Relaxed structures: Sr0.5Pb0.5ZrO3/KNbO3 on PrScO3(001)

Each layer is strained to the substrate's lattice, and an alloy is one ordered cell. In a superlattice, the layers' middles were held while the interfaces relaxed.

Bulk Sr0.5Pb0.5ZrO3, strained in its (001) plane, started from a⁻a⁻c⁻ tilts (Sr0.5Pb0.5ZrO3), relaxed in r2SCAN:
{"group": "P2/c", "cell": {"a": 5.708, "b": 5.708, "c": 8.437, "beta": 90.32}, "sites": [["O", "2e", 0, 0.0348, 0.75], ["O", "2f", 0.5, 0.4595, 0.75], ["O", "4g", 0.1904, 0.3101, 0.0137], ["O", "4g", 0.3049, 0.1952, 0.4842], ["Pb", "2f", 0.5, 0.0143, 0.75], ["Sr", "2e", 0, 0.4953, 0.75], ["Zr", "2a", 0, 0, 0], ["Zr", "2b", 0.5, 0.5, 0]]}

A superlattice of the two layers (11 K, 11 Nb, 72 O, 6 Pb, 7 Sr and 13 Zr atoms), relaxed in r2SCAN:
120
Lattice="5.708 0 0 0 5.708 0 0 0 49.1772" pbc="T T T"
O 0.054 0.011 1.957
K 2.9 0.01 1.996
O 2.767 2.847 2.048
K 0.033 2.866 1.986
Nb 0.16 0.005 3.998
O 1.392 1.414 4.01
O 4.258 1.438 3.971
Nb 3.014 2.857 3.975
O 1.394 4.304 4.004
O 4.258 4.276 3.965
K 2.895 0.001 5.992
O 5.684 0 5.974
K 0.038 2.856 5.993
O 2.839 2.857 5.985
Nb 0 0 7.963
O 1.427 1.427 7.962
O 4.281 1.427 7.963
Nb 2.854 2.854 7.963
O 1.427 4.281 7.962
O 4.281 4.281 7.963
O 0 0 9.953
K 2.854 0 9.953
K 0 2.854 9.953
O 2.854 2.854 9.953
Nb 0 0 11.944
O 1.427 1.427 11.944
O 4.281 1.427 11.944
Nb 2.854 2.854 11.944
O 1.427 4.281 11.944
O 4.281 4.281 11.944
O 0 0 13.935
K 2.854 0 13.935
K 0 2.854 13.935
O 2.854 2.854 13.935
Nb 0.152 0 15.925
O 1.39 1.414 15.92
O 4.246 1.441 15.935
Nb 3.004 2.855 15.926
O 1.391 4.294 15.918
O 4.246 4.268 15.934
K 2.922 0.005 17.889
K 0.074 2.856 17.911
O 2.786 2.855 17.907
O 5.695 5.704 17.918
Nb 0.134 0.007 19.916
O 4.252 1.437 19.864
Nb 3.002 2.865 19.905
O 4.218 4.309 19.883
O 1.434 1.386 19.976
O 1.415 4.307 19.97
O 2.925 2.82 21.844
O 5.536 5.696 21.836
Sr 2.94 0.049 21.914
K 0.042 2.887 21.92
O 1.76 4.598 23.784
O 1.169 1.687 23.916
Zr 2.847 2.839 24.01
Zr 0.045 5.695 24.02
O 3.987 1.118 24.06
O 4.526 4.038 24.249
O 0.294 0.036 26.093
Pb 0.047 2.764 26.05
O 2.543 2.918 26.092
Sr 2.891 5.578 26.067
O 4.548 4.014 27.923
O 3.972 1.12 27.979
Zr 5.701 0.001 28.202
Zr 2.866 2.861 28.199
O 1.729 4.579 28.391
O 1.176 1.682 28.491
Sr 2.823 0.148 30.288
O 3.206 2.812 30.293
Pb 5.699 2.96 30.274
O 5.37 5.625 30.293
O 1.174 1.681 32.072
O 1.726 4.577 32.181
Zr 0 0 32.39
Zr 2.854 2.854 32.39
O 3.982 1.131 32.598
O 4.534 4.027 32.708
O 0.342 0.093 34.488
Pb 0.012 2.746 34.488
O 2.499 2.89 34.488
Sr 2.883 5.561 34.488
O 4.534 4.027 36.269
O 3.982 1.131 36.378
Zr 0 0 36.587
Zr 2.854 2.854 36.587
O 1.726 4.577 36.795
O 1.174 1.681 36.905
Sr 2.825 0.147 38.685
O 3.209 2.818 38.685
Pb 5.696 2.962 38.685
O 5.366 5.615 38.685
O 1.168 1.684 40.477
O 1.722 4.579 40.584
Zr 2.859 2.856 40.775
Zr 5.7 5.706 40.777
O 3.973 1.127 40.98
O 4.527 4.032 41.091
O 0.308 0.102 42.887
Pb 0.037 2.724 42.899
O 2.52 2.883 42.879
Sr 2.879 5.561 42.878
O 3.949 1.089 44.835
O 4.574 3.981 44.764
Zr 2.839 2.831 44.973
Zr 0.017 5.694 44.983
O 1.767 4.614 45.14
O 1.099 1.746 45.209
Sr 2.867 0.029 47.12
O 3.105 2.852 47.052
Pb 5.632 2.901 47.076
O 5.501 5.658 47.091
O 1.451 1.338 48.919
O 1.38 4.316 48.948
O 4.373 1.445 49.125
Zr 2.842 2.866 49.148
O 4.27 4.38 49.15
Nb 5.69 0.012 49.166
